Relaxed point defects in ScMg3N3 (P63/mmc)

Each is one defect in a periodic cell, named by the atoms that it adds and removes. Nearby atoms may have rearranged, and its site needn't be the most stable one. Unless it was free, the lattice is the bulk crystal's, which may come from another functional.

One N vacancy (Mg54N53Sc18, net moment 1 μB), relaxed in r2SCAN:
125
Lattice="-10.0955 0 0 5.0478 -8.743 0 0 0 17.2565" pbc="T T T"
Sc 0 -5.829 0.001
Sc -1.683 -2.914 0.001
Sc 1.683 -2.914 0.001
N -3.351 -7.78 1.197
N 3.351 -7.78 1.197
N -5.048 -4.841 1.197
N 0 -7.767 1.278
N -1.685 -4.859 1.272
N 1.685 -4.859 1.272
N -6.734 -1.945 1.278
N -3.362 -1.945 1.278
N 0 -1.94 1.272
Mg -5.048 -6.8 2.007
Mg -1.712 -6.81 2.224
Mg 1.712 -6.81 2.224
Mg -6.707 -3.906 2.224
Mg -3.388 -3.906 2.224
Mg 0 -3.886 2.227
Mg -5.048 -0.971 2.233
Mg -8.419 -0.941 2.224
Mg -1.676 -0.941 2.224
Mg 0 -7.758 4.314
Mg -3.515 -7.685 4.314
Mg 3.515 -7.685 4.314
N -1.738 -6.816 4.314
N 1.738 -6.816 4.314
Mg -5.048 -5.03 4.314
Mg -1.69 -4.862 4.314
Mg 1.69 -4.862 4.314
N -6.689 -3.926 4.314
N -3.407 -3.926 4.314
N 0 -3.886 4.314
Mg -6.742 -1.95 4.314
Mg -3.353 -1.95 4.314
Mg 0 -1.934 4.314
N -5.048 -0.971 4.314
N -8.427 -0.916 4.314
N -1.669 -0.916 4.314
Mg -1.712 -6.81 6.404
Mg 1.712 -6.81 6.404
Mg -6.707 -3.906 6.404
Mg -3.388 -3.906 6.404
Mg 0 -3.886 6.401
Mg -5.048 -0.971 6.395
Mg -8.419 -0.941 6.404
Mg -1.676 -0.941 6.404
Mg -5.048 -6.8 6.621
N 0 -7.767 7.35
N -6.734 -1.945 7.35
N -3.362 -1.945 7.35
N -3.351 -7.78 7.431
N 3.351 -7.78 7.431
N -1.685 -4.859 7.357
N 1.685 -4.859 7.357
N -5.048 -4.841 7.431
N 0 -1.94 7.357
Sc 0 -5.829 8.628
Sc -5.048 -2.915 8.639
Sc -1.683 -2.914 8.628
Sc 1.683 -2.914 8.628
Sc -6.731 0 8.639
Sc -3.365 0 8.639
Sc -3.342 -5.815 8.688
Sc 3.342 -5.815 8.688
Sc 0 -0.027 8.688
N -5.048 -6.8 9.937
N -1.676 -6.793 9.925
N 1.676 -6.793 9.925
N -6.74 -3.884 9.925
N -3.356 -3.884 9.925
N 0 -3.886 9.903
N -8.416 -0.98 9.925
N -5.048 -0.971 9.917
N -1.679 -0.98 9.925
Mg -3.36 -7.775 10.875
Mg 0 -7.769 10.87
Mg 3.36 -7.775 10.875
Mg -5.048 -4.851 10.875
Mg -1.668 -4.849 10.873
Mg 1.668 -4.849 10.873
Mg 0 -1.959 10.873
Mg -6.732 -1.944 10.87
Mg -3.363 -1.944 10.87
N -3.363 -7.773 12.942
N 0 -7.772 12.942
N 3.363 -7.773 12.942
Mg -5.048 -6.8 12.942
Mg -1.681 -6.798 12.942
Mg 1.681 -6.798 12.942
N -5.048 -4.855 12.942
N -1.679 -4.855 12.942
N 1.679 -4.855 12.942
Mg -6.732 -3.885 12.942
Mg -3.363 -3.885 12.942
Mg 0 -3.886 12.942
N -6.73 -1.943 12.942
N -3.365 -1.943 12.942
N 0 -1.947 12.942
Mg -8.414 -0.973 12.942
Mg -5.048 -0.971 12.942
Mg -1.682 -0.973 12.942
Mg -3.36 -7.775 15.01
Mg 0 -7.769 15.015
Mg 3.36 -7.775 15.01
Mg -5.048 -4.851 15.01
Mg -1.668 -4.849 15.012
Mg 1.668 -4.849 15.012
Mg 0 -1.959 15.012
Mg -6.732 -1.944 15.015
Mg -3.363 -1.944 15.015
N -5.048 -6.8 15.947
N -1.676 -6.793 15.96
N 1.676 -6.793 15.96
N -6.74 -3.884 15.96
N -3.356 -3.884 15.96
N 0 -3.886 15.981
N -8.416 -0.98 15.96
N -5.048 -0.971 15.968
N -1.679 -0.98 15.96
Sc -3.342 -5.815 17.196
Sc 3.342 -5.815 17.196
Sc -5.048 -2.915 17.245
Sc -6.731 0 17.245
Sc -3.365 0 17.245
Sc 0 -0.027 17.196
